Relaxed structures: P-3m1 PtS2(0001) on P3121 Te(10-10)

10 cells of PtS2(0001) on 4 of Te(10-10), with [1-100] along [0001]; the film is strained by +0.5% and −3.4% in the plane and +2.3% along its normal. The learned potential PET-MAD placed the film on the substrate, for up to three pairs of terminations. DFT then relaxed up to 6 Å on each side of the interface, with the rest of the substrate held and the rest of the film rigid, and the same atoms of each slab alone.

The interface (50 Pt, 100 S and 72 Te atoms), relaxed in r2SCAN+rVV10:
222
Lattice="0 5.9503 0 -17.8663 0 0 0 0 61.44" pbc="T T F"
Te -15.118 5.838 6.87
Te -10.651 5.838 6.87
Te -6.184 5.838 6.87
Te -1.718 5.838 6.87
Te -16.798 1.902 7.783
Te -12.331 1.902 7.783
Te -7.864 1.902 7.783
Te -3.398 1.902 7.783
Te -15.049 3.876 8.895
Te -10.583 3.876 8.895
Te -6.116 3.876 8.895
Te -1.65 3.876 8.895
Te -17.294 5.936 10.791
Te -12.827 5.936 10.791
Te -8.361 5.936 10.791
Te -3.894 5.936 10.791
Te -14.585 1.983 11.804
Te -10.118 1.983 11.804
Te -5.651 1.983 11.804
Te -1.185 1.983 11.804
Te -17.274 3.967 12.83
Te -12.807 3.967 12.83
Te -8.341 3.967 12.83
Te -3.874 3.967 12.83
Te -15.041 0 14.646
Te -10.574 0 14.646
Te -6.107 0 14.646
Te -1.641 0 14.646
Te -16.818 1.983 15.672
Te -12.351 1.983 15.672
Te -7.885 1.983 15.672
Te -3.418 1.983 15.672
Te -15.041 3.967 16.698
Te -10.574 3.967 16.698
Te -6.107 3.967 16.698
Te -1.641 3.967 16.698
Te -17.274 0 18.514
Te -12.807 0 18.514
Te -8.341 0 18.514
Te -3.874 0 18.514
Te -14.585 1.983 19.541
Te -10.118 1.983 19.541
Te -5.651 1.983 19.541
Te -1.185 1.983 19.541
Te -17.274 3.967 20.567
Te -12.807 3.967 20.567
Te -8.341 3.967 20.567
Te -3.874 3.967 20.567
Te -15.041 0 22.383
Te -10.574 0 22.383
Te -6.107 0 22.383
Te -1.641 0 22.383
Te -16.818 1.983 23.409
Te -12.351 1.983 23.409
Te -7.885 1.983 23.409
Te -3.418 1.983 23.409
Te -15.053 3.976 24.43
Te -10.591 3.98 24.433
Te -6.132 3.979 24.434
Te -1.663 3.974 24.433
Te -17.32 0.036 26.26
Te -12.844 0.072 26.262
Te -8.421 0.071 26.284
Te -3.965 0.051 26.295
Te -5.763 2.014 27.328
Te -1.249 1.982 27.313
Te -14.604 2.033 27.369
Te -10.19 2.044 27.368
Te -17.409 3.999 28.236
Te -12.863 4.053 28.257
Te -8.474 4.08 28.3
Te -4.096 4.053 28.302
S -12.292 2.693 31.228
S -8.699 2.684 31.198
S -5.107 2.707 31.214
S -1.541 2.734 31.249
S -14.084 5.709 31.25
S -10.507 5.686 31.195
S -6.901 5.691 31.188
S -3.311 5.717 31.235
S -15.853 2.723 31.261
S -17.623 5.73 31.273
Pt -15.843 0.726 32.544
Pt -12.272 0.699 32.499
Pt -8.7 0.689 32.459
Pt -5.125 0.709 32.479
Pt -1.55 0.732 32.528
Pt -17.63 3.703 32.523
Pt -14.058 3.687 32.503
Pt -10.487 3.67 32.455
Pt -6.913 3.675 32.45
Pt -3.338 3.695 32.493
S -10.472 1.666 33.719
S -6.922 1.668 33.708
S -3.357 1.691 33.749
S -12.253 4.632 33.734
S -8.7 4.623 33.704
S -5.144 4.643 33.723
S -17.635 1.704 33.788
S -14.039 1.686 33.77
S -15.834 4.656 33.771
S -1.562 4.664 33.762
S -15.845 2.593 36.481
S -12.271 2.593 36.481
S -8.698 2.593 36.481
S -5.125 2.593 36.481
S -1.552 2.593 36.481
S -17.631 5.568 36.481
S -14.058 5.568 36.481
S -10.485 5.568 36.481
S -6.911 5.568 36.481
S -3.338 5.568 36.481
Pt -15.845 0.587 37.737
Pt -12.272 0.587 37.737
Pt -8.698 0.587 37.737
Pt -5.125 0.587 37.737
Pt -1.552 0.587 37.737
Pt -17.632 3.562 37.737
Pt -14.058 3.562 37.737
Pt -10.485 3.562 37.737
Pt -6.912 3.562 37.737
Pt -3.339 3.562 37.737
S -17.631 1.556 38.995
S -14.058 1.556 38.995
S -10.485 1.556 38.995
S -6.912 1.556 38.995
S -3.338 1.556 38.995
S -15.845 4.531 38.995
S -12.272 4.531 38.995
S -8.698 4.531 38.995
S -5.125 4.531 38.995
S -1.552 4.531 38.995
S -15.845 2.593 41.694
S -12.271 2.593 41.694
S -8.698 2.593 41.694
S -5.125 2.593 41.694
S -1.552 2.593 41.694
S -17.631 5.568 41.694
S -14.058 5.568 41.694
S -10.485 5.568 41.694
S -6.911 5.568 41.694
S -3.338 5.568 41.694
Pt -15.845 0.587 42.95
Pt -12.272 0.587 42.95
Pt -8.698 0.587 42.95
Pt -5.125 0.587 42.95
Pt -1.552 0.587 42.95
Pt -17.632 3.562 42.95
Pt -14.058 3.562 42.95
Pt -10.485 3.562 42.95
Pt -6.912 3.562 42.95
Pt -3.339 3.562 42.95
S -17.631 1.556 44.208
S -14.058 1.556 44.208
S -10.485 1.556 44.208
S -6.912 1.556 44.208
S -3.338 1.556 44.208
S -15.845 4.531 44.208
S -12.272 4.531 44.208
S -8.698 4.531 44.208
S -5.125 4.531 44.208
S -1.552 4.531 44.208
S -15.845 2.593 46.907
S -12.271 2.593 46.907
S -8.698 2.593 46.907
S -5.125 2.593 46.907
S -1.552 2.593 46.907
S -17.631 5.568 46.907
S -14.058 5.568 46.907
S -10.485 5.568 46.907
S -6.911 5.568 46.907
S -3.338 5.568 46.907
Pt -15.845 0.587 48.163
Pt -12.272 0.587 48.163
Pt -8.698 0.587 48.163
Pt -5.125 0.587 48.163
Pt -1.552 0.587 48.163
Pt -17.632 3.562 48.163
Pt -14.058 3.562 48.163
Pt -10.485 3.562 48.163
Pt -6.912 3.562 48.163
Pt -3.339 3.562 48.163
S -17.631 1.556 49.42
S -14.058 1.556 49.42
S -10.485 1.556 49.42
S -6.912 1.556 49.42
S -3.338 1.556 49.42
S -15.845 4.531 49.42
S -12.272 4.531 49.42
S -8.698 4.531 49.42
S -5.125 4.531 49.42
S -1.552 4.531 49.42
S -15.85 2.486 52.098
S -12.277 2.486 52.098
S -8.704 2.486 52.098
S -5.13 2.486 52.098
S -1.557 2.486 52.098
S -17.637 5.461 52.098
S -14.063 5.461 52.098
S -10.49 5.461 52.098
S -6.917 5.461 52.098
S -3.344 5.461 52.098
Pt -15.851 0.473 53.342
Pt -12.277 0.473 53.342
Pt -8.704 0.473 53.342
Pt -5.131 0.473 53.342
Pt -1.558 0.473 53.342
Pt -17.637 3.448 53.342
Pt -14.064 3.448 53.342
Pt -10.491 3.448 53.342
Pt -6.918 3.448 53.342
Pt -3.344 3.448 53.342
S -17.637 1.439 54.609
S -14.064 1.439 54.609
S -10.491 1.439 54.609
S -6.918 1.439 54.609
S -3.344 1.439 54.609
S -15.851 4.414 54.609
S -12.277 4.414 54.609
S -8.704 4.414 54.609
S -5.131 4.414 54.609
S -1.558 4.414 54.609

The strained slab of P-3m1 PtS2(0001) alone (50 Pt and 100 S atoms), relaxed in r2SCAN+rVV10:
150
Lattice="0 5.9503 0 -17.8663 0 0 0 0 38.4" pbc="T T F"
S -15.845 2.726 7.542
S -12.271 2.726 7.542
S -8.697 2.726 7.543
S -5.125 2.725 7.542
S -1.551 2.725 7.543
S -17.63 5.701 7.542
S -14.057 5.701 7.542
S -10.485 5.701 7.542
S -6.911 5.701 7.543
S -3.338 5.702 7.543
Pt -15.844 0.714 8.809
Pt -12.271 0.714 8.809
Pt -8.698 0.715 8.809
Pt -5.125 0.714 8.81
Pt -1.551 0.714 8.809
Pt -17.631 3.689 8.809
Pt -14.058 3.689 8.809
Pt -10.485 3.689 8.81
Pt -6.911 3.689 8.81
Pt -3.338 3.689 8.809
S -17.631 1.677 10.054
S -14.058 1.678 10.054
S -10.485 1.678 10.055
S -6.911 1.678 10.055
S -3.338 1.678 10.055
S -15.845 4.654 10.054
S -12.272 4.653 10.056
S -8.698 4.654 10.055
S -5.125 4.653 10.055
S -1.552 4.653 10.055
S -15.845 2.62 12.73
S -12.272 2.62 12.73
S -8.699 2.62 12.73
S -5.125 2.62 12.73
S -1.552 2.62 12.73
S -17.632 5.595 12.73
S -14.059 5.595 12.73
S -10.485 5.595 12.73
S -6.912 5.595 12.73
S -3.339 5.595 12.73
Pt -15.845 0.614 13.987
Pt -12.272 0.614 13.987
Pt -8.699 0.614 13.987
Pt -5.126 0.614 13.987
Pt -1.552 0.614 13.987
Pt -17.632 3.589 13.987
Pt -14.059 3.589 13.987
Pt -10.486 3.589 13.987
Pt -6.912 3.589 13.987
Pt -3.339 3.589 13.987
S -17.632 1.583 15.244
S -14.059 1.583 15.244
S -10.485 1.583 15.244
S -6.912 1.583 15.244
S -3.339 1.583 15.244
S -15.845 4.558 15.244
S -12.272 4.558 15.244
S -8.699 4.558 15.244
S -5.126 4.558 15.244
S -1.552 4.558 15.244
S -15.845 2.62 17.943
S -12.272 2.62 17.943
S -8.699 2.62 17.943
S -5.125 2.62 17.943
S -1.552 2.62 17.943
S -17.632 5.595 17.943
S -14.059 5.595 17.943
S -10.485 5.595 17.943
S -6.912 5.595 17.943
S -3.339 5.595 17.943
Pt -15.845 0.614 19.199
Pt -12.272 0.614 19.199
Pt -8.699 0.614 19.199
Pt -5.126 0.614 19.199
Pt -1.552 0.614 19.199
Pt -17.632 3.589 19.199
Pt -14.059 3.589 19.199
Pt -10.486 3.589 19.199
Pt -6.912 3.589 19.199
Pt -3.339 3.589 19.199
S -17.632 1.583 20.457
S -14.059 1.583 20.457
S -10.485 1.583 20.457
S -6.912 1.583 20.457
S -3.339 1.583 20.457
S -15.845 4.558 20.457
S -12.272 4.558 20.457
S -8.699 4.558 20.457
S -5.126 4.558 20.457
S -1.552 4.558 20.457
S -15.845 2.62 23.156
S -12.272 2.62 23.156
S -8.699 2.62 23.156
S -5.125 2.62 23.156
S -1.552 2.62 23.156
S -17.632 5.595 23.156
S -14.059 5.595 23.156
S -10.485 5.595 23.156
S -6.912 5.595 23.156
S -3.339 5.595 23.156
Pt -15.845 0.614 24.412
Pt -12.272 0.614 24.412
Pt -8.699 0.614 24.412
Pt -5.126 0.614 24.412
Pt -1.552 0.614 24.412
Pt -17.632 3.589 24.412
Pt -14.059 3.589 24.412
Pt -10.486 3.589 24.412
Pt -6.912 3.589 24.412
Pt -3.339 3.589 24.412
S -17.632 1.583 25.67
S -14.059 1.583 25.67
S -10.485 1.583 25.67
S -6.912 1.583 25.67
S -3.339 1.583 25.67
S -15.845 4.558 25.67
S -12.272 4.558 25.67
S -8.699 4.558 25.67
S -5.126 4.558 25.67
S -1.552 4.558 25.67
S -15.851 2.513 28.347
S -12.277 2.513 28.347
S -8.704 2.513 28.347
S -5.131 2.513 28.347
S -1.558 2.513 28.347
S -17.637 5.488 28.347
S -14.064 5.488 28.347
S -10.491 5.488 28.347
S -6.918 5.488 28.347
S -3.344 5.488 28.347
Pt -15.851 0.5 29.591
Pt -12.278 0.5 29.591
Pt -8.705 0.5 29.591
Pt -5.131 0.5 29.591
Pt -1.558 0.5 29.591
Pt -17.638 3.475 29.591
Pt -14.065 3.475 29.591
Pt -10.491 3.475 29.591
Pt -6.918 3.475 29.591
Pt -3.345 3.475 29.591
S -17.638 1.466 30.858
S -14.064 1.466 30.858
S -10.491 1.466 30.858
S -6.918 1.466 30.858
S -3.345 1.466 30.858
S -15.851 4.441 30.858
S -12.278 4.441 30.858
S -8.705 4.441 30.858
S -5.131 4.441 30.858
S -1.558 4.441 30.858
